Relaxed structures: P4/nbm BaAl2Te4(100) on P42/mnm TiO2(110)

1 cell of BaAl2Te4(100) on 3 of TiO2(110), with [001] along [1-10]; the film is strained by +3.9% and −3.4% in the plane and +0.0% along its normal. The learned potential PET-MAD placed the film on the substrate, for up to three pairs of terminations. DFT then relaxed up to 6 Å on each side of the interface, with the rest of the substrate held and the rest of the film rigid, and the same atoms of each slab alone.

The interface (10 Al, 5 Ba, 72 O, 20 Te and 36 Ti atoms), relaxed in r2SCAN+rVV10:
143
Lattice="0 6.4877 0 -8.8722 0 0 0 0 53.76" pbc="T T F"
O -8.862 6.484 6.616
O -5.905 6.484 6.616
O -2.947 6.484 6.616
Ti -7.375 0.003 7.677
Ti -4.418 0.003 7.677
Ti -1.461 0.003 7.677
O -7.389 2.026 7.744
O -4.431 2.026 7.744
O -1.474 2.026 7.744
O -7.388 4.46 7.749
O -4.43 4.46 7.749
O -1.473 4.46 7.749
Ti -8.869 3.245 8.071
Ti -5.911 3.245 8.071
Ti -2.954 3.245 8.071
O -5.915 0.003 9.154
O -2.957 0.003 9.154
O 0 0.003 9.154
O -5.915 3.242 9.868
O -2.957 3.242 9.868
O 0 3.242 9.868
Ti -8.861 6.487 11.006
Ti -5.903 6.487 11.006
Ti -2.946 6.487 11.006
O -7.394 1.298 11.115
O -4.436 1.298 11.115
O -1.479 1.298 11.115
O -7.394 5.187 11.115
O -4.437 5.187 11.115
O -1.48 5.187 11.115
Ti -7.394 3.243 11.227
Ti -4.437 3.243 11.227
Ti -1.479 3.243 11.227
O -5.915 3.244 12.402
O -2.957 3.244 12.402
O 0 3.244 12.402
O -5.915 0 13.107
O -2.957 0 13.107
O 0 0 13.107
Ti -7.394 0 14.376
Ti -4.436 0 14.376
Ti -1.479 0 14.376
O -7.394 1.974 14.376
O -4.436 1.974 14.376
O -1.479 1.974 14.376
Ti -5.915 3.244 14.376
Ti -2.957 3.244 14.376
Ti 0 3.244 14.376
O -7.394 4.514 14.376
O -4.436 4.514 14.376
O -1.479 4.514 14.376
O -5.915 0 15.646
O -2.957 0 15.646
O 0 0 15.646
O -5.915 3.244 16.35
O -2.957 3.244 16.35
O 0 3.244 16.35
Ti -5.915 0 17.62
Ti -2.957 0 17.62
Ti 0 0 17.62
O -7.394 1.27 17.62
O -4.436 1.27 17.62
O -1.479 1.27 17.62
Ti -7.394 3.244 17.62
Ti -4.436 3.244 17.62
Ti -1.479 3.244 17.62
O -7.394 5.218 17.62
O -4.436 5.218 17.62
O -1.479 5.218 17.62
O -5.915 3.244 18.89
O -2.957 3.244 18.89
O 0 3.244 18.89
O -5.915 0 19.594
O -2.957 0 19.594
O 0 0 19.594
Ti -7.386 6.442 20.778
Ti -4.438 6.444 20.816
Ti -1.488 6.434 20.777
O -4.433 1.949 20.87
O -7.399 1.951 20.862
O -1.476 1.951 20.87
Ti -5.92 3.208 20.944
Ti -2.957 3.206 20.943
O -7.394 4.537 20.863
O -4.439 4.54 20.864
O -1.473 4.537 20.854
Ti -0.002 3.202 20.962
O -0.001 0 22.125
O -5.923 0.01 22.152
O -2.948 6.478 22.152
O -5.931 3.232 22.807
O -0.001 3.249 22.839
O -2.941 3.265 22.806
Ti 0 0.009 23.921
Ti -5.915 0.06 23.989
Ti -2.958 6.445 23.986
O -4.421 1.235 24.196
O -7.415 1.259 24.215
Ti -4.437 3.254 24.212
O -1.459 5.245 24.228
O -4.452 5.268 24.2
O -1.468 1.206 24.272
Ti -1.474 3.222 24.275
Ti -7.4 3.287 24.277
O -7.406 5.297 24.276
O -2.961 3.159 25.307
O -5.912 3.341 25.308
O -0.001 3.251 25.442
Te -6.003 1.367 27.423
Te -2.92 5.109 27.44
Ba -0.029 3.239 28.422
Al -4.464 3.237 28.539
Al -4.467 6.482 28.979
Te -2.921 1.752 30.109
Te -6.013 4.723 30.105
Te -7.46 1.602 31.441
Te -1.475 4.87 31.443
Ba -4.47 3.233 32.913
Al -0.029 3.236 32.915
Al -0.032 6.481 32.909
Te -1.511 1.604 34.353
Te -7.423 4.872 34.355
Te -5.95 1.601 35.741
Te -2.987 4.867 35.74
Al -4.469 3.235 37.177
Ba -0.035 3.236 37.183
Al -4.471 6.476 37.184
Te -2.997 1.606 38.623
Te -5.945 4.861 38.626
Te -7.429 1.608 40.01
Te -1.506 4.863 40.012
Ba -4.47 3.233 41.457
Al -0.029 3.236 41.459
Al -0.032 6.481 41.453
Te -1.519 1.598 42.884
Te -7.41 4.877 42.88
Te -5.935 1.613 44.339
Te -2.996 4.859 44.337
Ba -0.03 3.235 45.562
Al -4.468 3.237 45.834
Al -4.469 6.479 45.812
Te -2.921 1.62 47.187
Te -6.009 4.851 47.194

The strained slab of P4/nbm BaAl2Te4(100) alone (10 Al, 5 Ba and 20 Te atoms), relaxed in r2SCAN+rVV10:
35
Lattice="0 6.4877 0 -8.8722 0 0 0 0 33.6" pbc="T T F"
Te -6 1.613 6.787
Te -2.943 4.858 6.787
Al -4.471 3.235 8.154
Al -4.471 6.479 8.175
Ba -0.034 3.238 8.38
Te -3.003 1.615 9.648
Te -5.937 4.856 9.649
Te -7.419 1.6 11.1
Te -1.524 4.87 11.102
Ba -4.474 3.232 12.528
Al -0.033 3.236 12.53
Al -0.037 6.481 12.524
Te -1.515 1.603 13.967
Te -7.428 4.872 13.969
Te -5.955 1.601 15.355
Te -2.991 4.867 15.354
Al -4.473 3.234 16.791
Ba -0.039 3.235 16.797
Al -4.475 6.475 16.798
Te -3.001 1.605 18.238
Te -5.949 4.86 18.24
Te -7.433 1.607 19.625
Te -1.51 4.863 19.626
Ba -4.474 3.232 21.071
Al -0.033 3.236 21.073
Al -0.037 6.481 21.067
Te -1.523 1.598 22.498
Te -7.415 4.877 22.494
Te -5.939 1.612 23.953
Te -3 4.858 23.951
Ba -0.034 3.234 25.176
Al -4.472 3.236 25.449
Al -4.473 6.478 25.426
Te -2.926 1.619 26.801
Te -6.013 4.85 26.808
